Relaxed crystal structures

Hf12TiN7F (P1), no spin, relaxed in r2SCAN:
{"group": "P1", "cell": {"a": 7.1, "b": 7.167, "c": 7.151, "alpha": 107.44, "beta": 107.61, "gamma": 107.28}, "sites": [["Hf", "1a", 0.689, 0.0732, 0.2244], ["Hf", "1a", 0.237, 0.6856, 0.0714], ["Hf", "1a", 0.066, 0.2249, 0.678], ["Hf", "1a", 0.3041, 0.9227, 0.776], ["Hf", "1a", 0.761, 0.296, 0.9109], ["Hf", "1a", 0.9276, 0.7711, 0.3161], ["Hf", "1a", 0.3844, 0.1614, 0.4447], ["Hf", "1a", 0.4607, 0.3919, 0.148], ["Hf", "1a", 0.1543, 0.4608, 0.3747], ["Hf", "1a", 0.6175, 0.8467, 0.5421], ["Hf", "1a", 0.5215, 0.6178, 0.8368], ["Hf", "1a", 0.8426, 0.5341, 0.5878], ["Ti", "1a", 0.0114, 0.0417, 0], ["N", "1a", 0.5004, 0.4993, 0.498], ["N", "1a", 0.9602, 0.8929, 0.6635], ["N", "1a", 0.6644, 0.9652, 0.8818], ["N", "1a", 0.1087, 0.3419, 0.0283], ["N", "1a", 0.0347, 0.1046, 0.3258], ["N", "1a", 0.3293, 0.0371, 0.1076], ["N", "1a", 0.7272, 0.192, 0.5745], ["F", "1a", 0.8918, 0.6955, 0.9438]]}

Hf12TiN7 (R-3), relaxed in PBEsol:
{"group": "R-3", "cell": {"a": 11.367, "c": 7.79}, "sites": [["Hf", "18f", 0.0271, 0.4382, 0.6619], ["Hf", "18f", 0.0527, 0.878, 0.3293], ["Ti", "3a", 0, 0, 0], ["N", "3b", 0, 0, 0.5], ["N", "18f", 0.0508, 0.8751, 0.8366]]}
